Relaxed structures: amorphous SiO2/HfO2 with an oxide layer of 75% Al and 25% Ta

Each slab has the added oxide between SiO2 below and HfO2 above. Learned potentials melted, quenched and relaxed it. DFT then relaxed only its middle, for up to 12 steps.

A slab (Al6Hf24O110Si24Ta2), relaxed in r2SCAN:
166
Lattice="10.5 0 0 0 10.5 0 0 0 29" pbc="T T F"
O 9.397 2.346 5.308
O 0.727 4.237 5.342
O 8.346 4.826 5.315
Si 9.644 3.925 5.71
O 1.41 1.772 5.778
O 10.32 10.194 5.799
O 6.551 6.678 5.922
O 3.377 3.662 5.986
Si 10.37 1.303 6.094
Si 1.814 3.294 6.188
O 2.364 9.515 6.303
Si 7.235 5.285 6.432
O 4.699 8.564 6.527
O 6.019 4.172 6.577
O 4.219 6.012 6.847
Si 0.819 9.331 6.754
Si 5.361 7.169 6.914
Si 4.443 4.417 6.969
O 0.429 7.787 7.082
O 9.6 4.135 7.297
Si 3.451 9.07 7.431
O 9.992 1.498 7.676
O 1.483 3.366 7.786
O 7.773 5.666 7.941
O 2.749 7.837 8.269
O 0.869 9.965 8.254
Si 0.24 4.218 8.416
Si 1.226 7.245 8.431
O 5.928 7.349 8.442
O 4.053 10.207 8.434
O 4.112 3.984 8.494
O 0.948 5.666 8.527
Si 10.428 0.563 8.929
O 6.792 3.558 9.296
Si 8.001 4.684 9.274
O 9.047 10.471 9.498
O 9.554 4.151 9.613
O 6.332 10.421 9.642
Si 5.174 3.483 9.655
Si 4.779 0.326 9.76
O 4.747 1.945 9.895
Si 6.709 7.136 9.868
O 0.622 1.502 10.04
O 0.878 7.697 9.968
O 7.795 8.296 9.987
Si 7.741 9.881 10.246
O 7.562 5.809 10.34
O 3.137 6.45 10.772
O 4.909 4.483 10.91
O 5.575 7.139 11.028
O 3.99 10.252 11.065
Si 1.813 7.257 11.224
Si 4.524 5.976 11.452
Si 0.645 1.77 11.654
O 7.797 10.17 11.799
O 1.164 3.29 11.98
O 2.169 8.592 12.063
O 1.74 0.713 12.196
O 1.078 6.165 12.156
Si 2.848 10.058 12.191
O 9.743 1.604 12.389
Al 8.188 0.977 12.808
O 6.868 2.087 13.063
O 4.463 5.924 13.072
O 9.356 4.553 13.158
Ta 0.688 4.657 13.24
O 3.441 10.14 13.697
O 5.999 9.675 14.037
O 8.624 0.042 14.344
Si 6.255 2.861 14.313
O 6.745 4.455 14.29
Al 5.656 5.826 14.288
O 6.974 7.009 14.371
O 0.187 6.233 14.535
Hf 8.687 5.801 14.588
O 4.654 2.831 14.651
Si 4.574 9.729 14.734
O 1.249 3.771 14.838
Hf 7.48 8.913 15.114
O 0.559 9.777 15.191
Si 9.815 0.249 15.446
O 4.255 8.288 15.426
O 9.062 7.659 15.584
O 6.942 2.234 15.655
O 9.871 1.875 15.861
O 2.335 6.665 15.943
Hf 0.613 7.77 15.88
O 4.479 0.332 15.975
Al 3.894 2.017 15.98
O 5.01 5.813 16.008
O 8.997 4.531 16.1
Al 0.854 2.888 16.281
Si 3.836 6.987 16.253
Al 8.261 2.9 16.507
O 2.232 1.8 16.601
O 6.49 9.345 16.698
O 9.047 10.091 16.756
O 4.586 2.219 17.648
O 1.51 8.844 17.568
O 0.123 6.746 17.658
Hf 5.859 0.402 17.753
O 0.256 3.639 17.816
O 7.83 1.695 17.892
O 7.455 4.167 17.878
O 7.63 6.699 17.946
O 4.218 7.053 17.867
Hf 9.336 5.273 18.103
Hf 5.894 5.729 18.099
Hf 2.304 0.172 18.204
O 0.416 0.834 18.368
O 4.324 9.882 18.541
Ta 9.154 0.262 18.574
O 7.272 9.884 19.019
Hf 0.749 7.883 19.315
Hf 3.924 2.942 19.495
Hf 7.446 2.934 19.536
O 5.532 4.318 19.457
Hf 7.771 8.012 19.504
O 9.586 9.149 19.488
O 2.244 3.928 19.597
Hf 3.838 8.174 19.557
Al 0.566 3.391 19.662
O 2.659 1.361 19.824
O 9.367 4.082 19.768
O 5.855 7.08 19.816
O 2.184 9.322 19.829
O 5.878 1.629 19.863
O 9.377 6.707 19.909
O 2.362 6.795 19.926
O 9.054 1.536 20.015
O 0.588 2.71 21.569
O 4.094 2.706 21.567
O 7.594 2.708 21.568
O 0.586 7.962 21.582
O 4.093 7.958 21.579
O 7.594 7.96 21.581
O 0.595 0.182 21.768
O 4.095 0.179 21.765
O 7.596 0.18 21.768
O 0.596 5.435 21.775
O 4.096 5.433 21.771
O 7.597 5.433 21.773
Hf 2.345 1.296 22.05
Hf 5.847 1.295 22.05
Hf 9.345 1.298 22.053
Hf 2.345 6.548 22.064
Hf 5.847 6.547 22.064
Hf 9.345 6.551 22.068
Hf 0.596 3.959 23.157
Hf 4.096 3.958 23.153
Hf 7.596 3.957 23.156
Hf 0.594 9.215 23.163
Hf 4.095 9.213 23.16
Hf 7.595 9.213 23.162
O 2.344 2.665 23.521
O 5.845 2.664 23.523
O 9.344 2.665 23.528
O 2.342 7.919 23.535
O 5.844 7.918 23.536
O 9.342 7.919 23.543
O 2.349 5.105 23.587
O 5.846 5.104 23.586
O 9.347 5.106 23.588
O 2.346 10.36 23.581
O 5.844 10.36 23.582
O 9.345 10.362 23.584

A slab (Al6Hf24O110Si24Ta2), relaxed in r2SCAN:
166
Lattice="10.5 0 0 0 10.5 0 0 0 29" pbc="T T F"
O 9.19 0.723 5.28
O 6.332 1.3 5.259
O 3.861 0.31 5.423
O 1.359 10.039 5.506
O 3.289 8.157 5.686
O 3.444 5.372 5.839
Si 7.74 1.018 6.034
Si 4.929 1.329 6.113
Si 2.856 9.693 6.069
Si 10.483 0.13 6.151
O 4.402 2.863 6.193
Si 3.821 6.833 6.465
O 5.456 6.79 6.482
O 1.947 3.514 6.838
Si 3.469 4.04 6.788
O 7.414 4.981 6.752
O 8.003 7.577 6.848
O 7.447 10.14 6.815
O 0.426 1.409 7.021
O 7.867 2.301 7.02
O 9.841 3.925 6.986
O 9.927 9.384 7.024
Si 6.879 6.454 7.177
Si 0.567 2.962 7.412
Si 8.284 3.799 7.448
Si 8.409 9.022 7.453
O 5.157 0.792 7.647
O 3.045 9.826 7.699
O 3.082 6.84 7.944
O 3.98 4.497 8.293
O 5.314 8.679 8.467
Si 4.472 10.071 8.472
O 6.716 6.516 8.796
O 0.556 2.949 9.031
O 8.104 3.951 9.04
O 8.279 9.181 9.045
Si 3.393 5.772 9.101
Si 5.685 7.485 9.572
O 2.08 5.149 9.781
O 4.155 0.207 9.962
O 2.999 2.687 9.992
Si 1.642 3.591 10.044
O 4.426 6.575 10.076
Si 7.765 3.501 10.541
Si 8.077 8.644 10.598
O 8.536 2.081 10.744
Si 3.286 1.312 10.796
O 6.541 8.099 10.777
O 6.194 3.235 10.962
O 1.881 0.828 11.319
O 9.087 7.605 11.334
O 8.136 10 11.407
O 0.945 3.716 11.491
O 8.341 4.625 11.576
Si 8.242 0.986 11.886
O 0.865 6.418 11.908
O 0.59 9.064 12.038
O 4.159 1.83 12.193
Si 5.729 2.552 12.401
Si 10.406 7.68 12.35
Al 0.858 0.151 12.544
Si 0.998 4.954 12.54
O 6.803 1.328 12.58
O 9.632 0.925 12.839
Si 8.59 4.548 13.18
O 5.547 3.69 13.512
O 10.188 4.727 13.511
O 2.12 4.612 13.637
O 8.28 3.095 13.73
O 1.899 0.369 13.928
Al 3.31 1.414 13.94
O 10.184 7.51 13.966
O 7.713 5.577 14.063
Al 9.188 1.796 14.347
Al 6.035 5.036 14.543
O 4.813 0.945 14.582
O 4.671 6.149 14.862
O 0.199 2.117 15.065
Hf 1.165 3.858 15.241
O 2.664 2.3 15.373
O 8.326 0.923 15.469
O 1.987 7.111 15.482
O 0.126 9.611 15.685
Ta 0.141 7.797 15.864
Hf 1.312 0.716 16.132
O 9.947 4.446 16.192
O 6.593 4.994 16.192
Al 8.359 5.363 16.235
Ta 3.492 6.32 16.249
O 9.061 6.989 16.428
Hf 4.715 0.91 16.5
O 2.563 4.68 16.465
O 3.038 10.2 16.513
Si 7.471 1.204 16.757
O 6.345 2.425 16.807
O 6.424 10.474 16.804
O 3.89 7.533 17.71
O 1.006 7.784 17.818
O 1.042 2.532 17.863
O 8.135 4.577 17.906
O 8.437 1.642 18.017
O 3.979 2.275 17.955
O 4.458 5.09 17.962
O 1.004 10.47 17.997
Hf 6.224 4.066 18.161
Hf 9.867 3.814 18.435
O 0.951 5.037 18.419
Hf 2.575 9.216 18.369
Hf 2.687 3.941 18.506
O 4.669 10.047 18.499
O 7.635 9.542 18.837
Si 6.089 9.551 19.23
O 6.506 5.804 19.506
Hf 0.923 1.2 19.642
Hf 4.448 6.568 19.582
Hf 0.747 6.672 19.621
Hf 4.37 1.355 19.744
Hf 8.26 0.731 19.834
O 2.666 0.142 19.881
O 5.867 2.952 19.875
O 9.557 5.245 19.903
O 2.855 5.41 19.905
O 9.732 2.561 20.048
Al 8.191 6.36 20.047
O 2.602 7.942 20.029
O 2.615 2.688 20.131
O 9.518 7.665 20.098
O 5.739 8.204 20.057
O 9.954 10.465 20.166
O 6.136 0.344 20.255
O 0.883 1.579 21.764
O 4.379 1.579 21.766
O 7.882 1.579 21.765
O 0.883 6.83 21.769
O 4.38 6.829 21.77
O 7.879 6.831 21.769
O 0.88 4.101 21.957
O 4.381 4.101 21.962
O 7.881 4.101 21.96
O 0.88 9.35 21.96
O 4.383 9.353 21.959
O 7.88 9.351 21.963
Hf 2.63 2.983 22.25
Hf 6.13 2.984 22.25
Hf 9.63 2.983 22.25
Hf 2.631 8.233 22.253
Hf 6.129 8.232 22.256
Hf 9.63 8.233 22.254
Hf 0.881 0.318 23.346
Hf 4.382 0.318 23.347
Hf 7.881 0.316 23.348
Hf 0.881 5.566 23.348
Hf 7.881 5.567 23.349
Hf 4.38 5.567 23.351
O 2.629 1.607 23.722
O 6.131 1.601 23.717
O 9.63 1.603 23.718
O 2.63 6.857 23.725
O 6.128 6.852 23.725
O 9.631 6.854 23.723
O 2.628 4.415 23.776
O 6.132 4.412 23.779
O 9.631 4.413 23.777
O 2.632 9.667 23.775
O 6.13 9.661 23.784
O 9.631 9.663 23.78

A slab (Al6Hf24O110Si24Ta2), relaxed in r2SCAN:
166
Lattice="10.5 0 0 0 10.5 0 0 0 29" pbc="T T F"
O 3.067 4.83 5.4
O 5.625 4.54 5.52
O 4.667 7.1 5.468
O 2.52 8.545 5.595
O 5.421 1.825 5.781
O 1.335 2.779 5.81
Si 4.436 5.567 5.914
O 0.04 7.7 5.93
O 4.965 9.688 5.913
O 0.708 10.421 5.852
O 9.241 5.176 6.04
Si 4.02 8.399 6.204
O 3.071 0.876 6.301
O 7.597 3.036 6.279
Si 1.106 8.886 6.313
Si 1.522 1.25 6.415
Si 5.995 3.208 6.385
Si 2.011 4.146 6.442
Si 4.64 0.647 6.546
Si 10.241 6.297 6.708
O 1.077 5.396 6.896
Si 8.636 4.002 7.01
O 4.352 5.691 7.535
O 9.753 3.099 7.751
O 2.792 3.655 7.795
O 3.855 8.33 7.834
O 5.402 3.393 7.909
O 1.316 8.785 7.939
O 1.115 1.322 7.96
O 5.012 0.699 8.131
O 9.558 6.74 8.127
O 7.817 4.798 8.166
Si 4.153 4.334 8.394
Si 10.461 2.067 8.769
Si 2.661 8.774 8.856
Si 8.626 5.834 9.096
O 2.962 10.194 9.44
Si 4.215 0.659 9.501
O 9.633 0.987 9.649
O 3.547 2.066 9.823
O 0.698 3.03 9.886
O 4.161 4.478 10.02
O 2.689 7.668 10.039
O 9.667 5.203 10.143
O 7.522 6.567 10.117
O 5.218 0.194 10.653
Si 3.844 3.161 10.957
Si 10.185 0.545 11.123
O 1.108 10.257 11.124
Si 0.869 3.162 11.494
O 0.708 6.952 11.489
Si 2.278 7.313 11.544
Si 10.115 5.775 11.589
Si 7.418 6.926 11.734
O 5.099 2.556 11.831
O 2.471 3.337 11.802
O 9.274 9.923 11.771
O 7.155 8.517 11.906
Si 5.65 0.996 11.977
O 0.015 1.873 12.038
O 7.262 0.811 12.131
O 0.236 4.452 12.275
O 8.849 6.42 12.353
O 3.08 6.374 12.543
O 2.534 8.664 12.556
Si 7.883 9.829 12.556
Si 1.779 10.135 12.59
O 6.312 6.203 12.716
O 2.654 0.898 12.945
O 5.194 0.186 13.279
O 0.701 9.944 13.787
Al 3.06 7.449 14.021
O 8.071 9.608 14.135
Si 5.929 6.29 14.313
Al 2.685 1.86 14.38
O 1.684 3.28 14.617
O 4.723 7.399 14.588
O 4.366 2.185 14.702
Al 5.618 0.795 14.812
O 5.58 4.835 14.959
O 2.274 6.244 15.103
O 7.08 6.994 15.223
O 2.754 8.802 15.316
Al 7.447 8.715 15.483
Ta 1.307 4.795 15.604
O 5.925 9.701 15.612
Al 5.29 3.289 15.672
Ta 0.821 9.922 15.667
O 2.329 0.879 15.795
O 6.541 1.955 15.774
O 10.115 5.413 15.943
O 10.11 0.756 16.023
O 10.192 8.417 16.023
Al 4.38 8.928 16.001
O 7.831 8.177 17.227
O 4.666 2.719 17.35
Hf 9.667 6.929 17.3
O 1.968 4.754 17.37
O 4.605 7.863 17.407
O 4.367 10.407 17.397
O 8.263 2.72 17.636
O 8.062 0.201 17.676
O 1.077 2.375 17.706
O 4.744 5.38 17.657
O 8.074 5.595 17.684
O 1.342 10.123 17.691
Hf 2.827 1.285 17.824
Hf 6.561 1.567 17.828
Hf 9.803 1.395 17.938
Hf 6.38 6.639 17.922
O 1.133 7.261 17.872
Hf 2.991 6.567 17.978
Hf 4.659 3.974 19.131
Hf 8.287 4.137 19.124
O 9.647 8.067 19.098
Hf 4.592 9.324 19.134
Hf 8.042 9.309 19.095
Hf 1.148 3.87 19.169
Hf 1.035 8.919 19.216
O 2.981 2.823 19.298
O 6.415 2.938 19.295
O 6.342 8.118 19.318
O 10.059 5.335 19.397
O 2.962 8.075 19.377
O 9.915 0.059 19.548
O 6.271 0.196 19.498
O 9.903 2.835 19.504
O 2.995 0.177 19.592
O 2.925 5.391 19.61
O 6.414 5.444 19.602
O 1.166 4.258 21.237
O 4.663 4.256 21.238
O 8.163 4.257 21.236
O 1.165 9.508 21.235
O 4.664 9.507 21.236
O 8.165 9.507 21.234
O 1.166 1.535 21.43
O 4.666 1.534 21.431
O 8.165 1.534 21.429
O 1.166 6.785 21.43
O 4.665 6.783 21.433
O 8.166 6.784 21.429
Hf 2.915 0.421 21.72
Hf 6.415 0.421 21.719
Hf 9.916 0.422 21.718
Hf 2.914 5.67 21.722
Hf 6.415 5.67 21.721
Hf 9.916 5.671 21.721
Hf 1.166 3.006 22.82
Hf 4.666 3.006 22.821
Hf 8.165 3.006 22.82
Hf 1.166 8.258 22.82
Hf 4.666 8.256 22.821
Hf 8.166 8.257 22.817
O 2.916 1.859 23.244
O 6.415 1.861 23.244
O 9.915 1.859 23.243
O 2.913 4.301 23.197
O 6.415 4.302 23.196
O 9.915 4.3 23.193
O 2.915 7.11 23.246
O 6.417 7.112 23.244
O 9.915 7.11 23.245
O 2.913 9.552 23.194
O 6.416 9.552 23.193
O 9.914 9.551 23.191

A slab (Al6Hf24O110Si24Ta2), relaxed in r2SCAN:
166
Lattice="10.5 0 0 0 10.5 0 0 0 29" pbc="T T F"
O 4.816 9.271 5.345
O 5.303 1.534 5.471
O 2.946 6.941 5.568
O 7.318 10.379 5.556
O 1.127 8.597 5.659
O 5.71 4.229 5.772
Si 5.718 0.02 5.919
O 1.994 0.681 5.988
O 0.053 6.23 6.135
O 5.503 6.865 6.053
Si 4.252 7.87 6.061
O 3.381 3.003 6.319
O 7.854 5.862 6.271
Si 1.434 7.113 6.254
O 9.991 10.393 6.262
O 0.699 2.908 6.429
Si 5.011 2.874 6.353
O 8.59 2.023 6.546
Si 1.025 9.971 6.487
Si 8.499 0.38 6.568
Si 6.28 5.552 6.559
Si 2.096 2.129 6.745
Si 9.253 5.872 7.103
Si 9.8 2.844 7.276
O 5.594 0.103 7.542
O 3.852 8.416 7.528
O 9.397 4.352 7.642
O 5.571 2.79 7.898
O 1.685 7.072 7.874
O 1.512 9.627 8.018
O 8.112 10.235 8.011
O 6.005 5.307 8.161
O 2.183 1.842 8.349
O 9.069 6.907 8.367
Si 2.499 8.381 8.409
O 10.091 1.973 8.612
Si 6.66 10.375 8.724
Si 5.738 3.947 9.037
O 6.241 8.984 9.425
Si 1.003 2.02 9.498
O 6.581 0.944 9.893
O 7.115 3.497 9.86
Si 8.88 6.859 9.954
O 2.591 8.323 10.016
O 4.616 4.041 10.146
O 4.675 6.949 10.214
O 1.435 3.319 10.414
O 7.255 6.858 10.373
O 0.586 0.845 10.541
Si 5.962 7.856 10.503
O 9.578 8.187 10.543
Si 7.117 2.146 10.802
O 2.432 5.752 10.752
O 9.176 5.591 10.917
Si 3.226 7.139 10.95
O 8.57 1.718 11.38
Si 2.087 4.353 11.511
Si 9.991 0.961 11.746
Si 4.983 3.831 11.746
O 5.927 2.479 11.896
O 5.869 8.278 12.053
Si 9.633 8.375 12.176
O 3.44 3.755 12.274
O 5.917 5.023 12.321
Hf 7.752 5.877 12.334
O 9.75 9.976 12.372
O 3.405 7.558 12.504
O 1.082 4.792 12.694
O 0.214 1.911 12.828
O 0.312 7.398 12.768
O 8.287 7.719 12.799
Si 0.242 5.918 13.476
O 9.166 5.267 13.619
Ta 4.879 8.097 13.73
O 1.589 0.076 14.195
Si 0.711 1.49 14.306
O 5.597 9.669 14.328
O 5.72 6.756 14.691
O 1.81 2.515 14.875
O 9.912 1.148 15.15
O 0.496 6.022 15.054
O 3.444 8.402 15.162
O 6.852 1.78 15.549
O 4.004 0.76 15.584
Al 5.856 0.257 15.703
Ta 2.412 9.83 15.691
Al 3.246 2.348 15.792
O 7.277 4.623 15.782
Hf 9.321 5.225 15.856
O 7.664 9.986 15.935
Al 8.472 1.072 16.033
O 4.561 3.463 16.058
Al 6.4 6.211 16.25
Al 6.317 3.254 16.332
O 10.136 3.53 16.39
O 8.069 6.986 16.405
O 0.909 9.181 16.527
O 5.815 7.718 17.412
Hf 7.719 8.677 17.399
O 2.553 2.534 17.509
O 5.634 5.271 17.629
O 5.734 10.329 17.572
O 2.866 10.376 17.631
O 8.684 1.455 17.726
O 9.982 5.555 17.738
O 2.485 5.012 17.906
O 6.088 2.683 18.049
Hf 0.775 3.808 17.975
O 2.475 7.931 18.08
Hf 4.21 3.772 18.189
Hf 4.261 8.841 18.238
O 9.501 9.277 18.203
Al 0.803 8.769 18.283
O 0.592 2.088 19.106
Hf 9.515 0.585 19.208
Hf 2.429 1.092 19.192
Hf 5.888 1.053 19.242
O 7.724 7.516 19.222
Hf 6.054 6.277 19.354
Hf 9.353 6.295 19.442
Hf 2.409 6.374 19.379
O 4.116 2.199 19.527
O 0.56 7.428 19.467
O 4.353 7.437 19.647
O 0.937 10.1 19.625
O 7.616 0.01 19.789
O 0.713 4.875 19.833
O 4.28 4.946 19.84
O 7.711 5.025 19.833
O 4.297 10.182 19.778
O 2.483 0.871 21.447
O 5.979 0.867 21.448
O 9.483 0.866 21.453
O 2.485 6.121 21.454
O 5.981 6.117 21.457
O 9.48 6.117 21.457
O 2.478 3.594 21.649
O 5.979 3.593 21.648
O 9.484 3.59 21.648
O 5.982 8.84 21.647
O 9.48 8.841 21.644
O 2.479 8.845 21.652
Hf 0.731 4.705 21.941
Hf 4.229 4.707 21.942
Hf 7.733 4.707 21.939
Hf 0.729 9.957 21.933
Hf 4.232 9.955 21.935
Hf 7.73 9.956 21.934
Hf 2.48 2.118 23.034
Hf 5.979 2.119 23.032
Hf 9.481 2.12 23.035
Hf 2.48 7.371 23.038
Hf 5.982 7.368 23.039
Hf 9.481 7.373 23.036
O 0.738 0.825 23.407
O 4.232 0.825 23.406
O 7.724 0.828 23.404
O 0.737 6.077 23.411
O 4.231 6.074 23.416
O 7.732 6.077 23.412
O 0.729 3.265 23.467
O 4.226 3.265 23.462
O 7.732 3.267 23.459
O 0.726 8.518 23.461
O 4.232 8.514 23.46
O 7.731 8.518 23.46

A slab (Al6Hf24O110Si24Ta2), relaxed in r2SCAN:
166
Lattice="10.5 0 0 0 10.5 0 0 0 29" pbc="T T F"
O 3.835 1.949 5.376
O 5.42 7.312 5.375
O 7.179 9.641 5.536
O 4.566 9.791 5.458
O 4.214 4.76 5.623
O 2.009 0.063 5.81
O 2.869 7.014 5.914
O 0.617 8.298 5.867
Si 5.799 8.831 5.941
O 9.753 10.49 5.868
Si 3.579 0.453 6.019
O 0.619 5.64 6.002
Si 4.319 6.324 6.118
O 7.817 1.751 6.225
Si 3.627 3.347 6.222
Si 8.202 0.136 6.348
O 2.006 3.444 6.4
Si 0.658 9.84 6.364
O 9.778 3.491 6.51
Si 1.352 7.005 6.462
Si 0.667 4.243 6.832
Si 8.435 2.931 7.21
O 5.976 8.555 7.534
O 3.978 0.544 7.597
O 4.425 3.103 7.618
O 7.401 4.099 7.733
O 4.625 6.351 7.721
O 8.092 10.269 7.943
O 0.725 9.852 7.973
O 1.272 7.04 8.096
O 0.771 4.534 8.431
Si 4.677 1.736 8.456
Si 5.634 7.336 8.547
O 8.822 2.155 8.577
O 6.238 1.427 8.78
Si 0.617 8.406 8.915
Si 7.788 0.97 8.991
O 6.863 6.361 8.997
Si 7.509 4.909 9.139
O 9.889 7.359 9.28
Si 10.462 5.72 9.375
O 9.041 4.997 9.546
O 3.95 1.96 9.885
O 4.851 7.807 9.875
O 6.776 4.12 10.343
O 1.288 8.906 10.293
O 8.125 0.415 10.437
O 0.721 5.641 10.795
O 3.218 6.048 11.124
Si 3.665 2.645 11.309
O 2.313 3.548 11.29
Si 4.461 7.067 11.271
Si 1.997 5.12 11.614
Si 6.105 4.568 11.741
O 5.727 6.142 11.737
O 9.603 9.053 11.74
Si 0.72 9.269 11.792
Si 8.31 10.036 11.774
O 4.814 3.62 11.886
O 6.986 9.206 12.096
O 0.905 0.333 12.206
O 3.582 1.443 12.392
O 4.203 8.168 12.401
O 1.506 8.304 12.848
O 8.615 0.714 12.902
O 7.066 4.324 13.01
O 1.726 5.262 13.229
O 10.247 3.542 13.267
Hf 0.065 1.626 13.481
Hf 6.12 8.529 13.748
Si 0.393 4.8 14.084
Ta 3.301 0.926 14.18
O 9.899 6.082 14.158
Ta 2.929 8.375 14.163
O 4.387 9.766 14.188
O 7.387 7.071 14.272
Al 7.791 0.861 14.483
O 1.72 1.956 14.496
Si 6.947 3.966 14.58
O 4.622 7.2 14.606
O 7.047 2.39 14.786
O 7.006 9.891 14.844
O 2.114 9.996 14.815
Si 8.564 6.317 15.049
O 9.456 1.204 15.17
O 5.52 4.495 15.234
O 4.383 1.816 15.349
O 8.076 4.767 15.452
O 0.705 4.348 15.627
Al 4.422 5.925 15.745
O 2.406 7.546 15.778
O 3.354 4.555 16.176
Al 4.607 3.239 16.309
O 8.845 7.111 16.433
Al 9.64 1.333 16.854
Hf 1.758 4.093 17.239
O 4.388 6.66 17.356
O 0.553 2.178 17.582
O 3.279 2.536 17.644
O 5.876 3.194 17.572
O 9.236 10.279 17.616
O 3.803 9.643 17.665
O 1.406 6.015 17.845
Hf 2.61 7.85 17.822
O 1.304 9.524 17.8
O 8.372 2.217 17.876
O 6.852 5.876 17.948
Hf 7.682 7.744 17.902
O 6.787 9.611 17.991
Hf 2.523 0.689 18.142
Al 7.401 4.125 18.194
Al 7.805 0.558 18.611
O 9.108 4.474 18.844
O 9.239 7.745 19.1
Hf 5.12 6.104 19.21
Hf 5.13 9.562 19.246
Hf 10.402 9.582 19.246
Hf 4.862 2.751 19.327
Hf 0.02 6.043 19.29
Hf 10.024 2.608 19.388
O 3.923 4.491 19.363
O 3.925 0.838 19.538
O 3.913 7.811 19.476
O 1.001 4.136 19.602
O 1.208 0.795 19.712
O 6.429 0.907 19.696
O 1.182 7.786 19.707
O 6.455 7.782 19.707
O 9.145 0.749 19.843
O 6.509 4.126 19.778
O 0.052 2.534 21.381
O 5.297 2.55 21.38
O 0.056 6.037 21.382
O 5.301 6.04 21.38
O 0.049 9.543 21.375
O 5.299 9.538 21.373
O 2.576 2.544 21.579
O 7.826 2.544 21.575
O 2.579 6.041 21.576
O 7.831 6.038 21.569
O 2.576 9.543 21.568
O 7.823 9.539 21.579
Hf 1.461 0.792 21.862
Hf 6.713 0.792 21.861
Hf 1.463 4.292 21.867
Hf 6.71 4.292 21.865
Hf 1.463 7.792 21.859
Hf 6.712 7.787 21.861
Hf 4.047 2.543 22.966
Hf 9.297 2.539 22.963
Hf 4.048 6.043 22.965
Hf 9.296 6.038 22.962
Hf 4.047 9.541 22.956
Hf 9.299 9.539 22.961
O 0.09 0.787 23.335
O 5.339 0.793 23.328
O 0.09 4.287 23.337
O 5.341 4.295 23.339
O 0.09 7.794 23.329
O 5.341 7.792 23.332
O 2.9 0.79 23.387
O 8.15 0.793 23.389
O 2.899 4.295 23.396
O 8.149 4.292 23.391
O 2.9 7.796 23.386
O 8.15 7.785 23.389
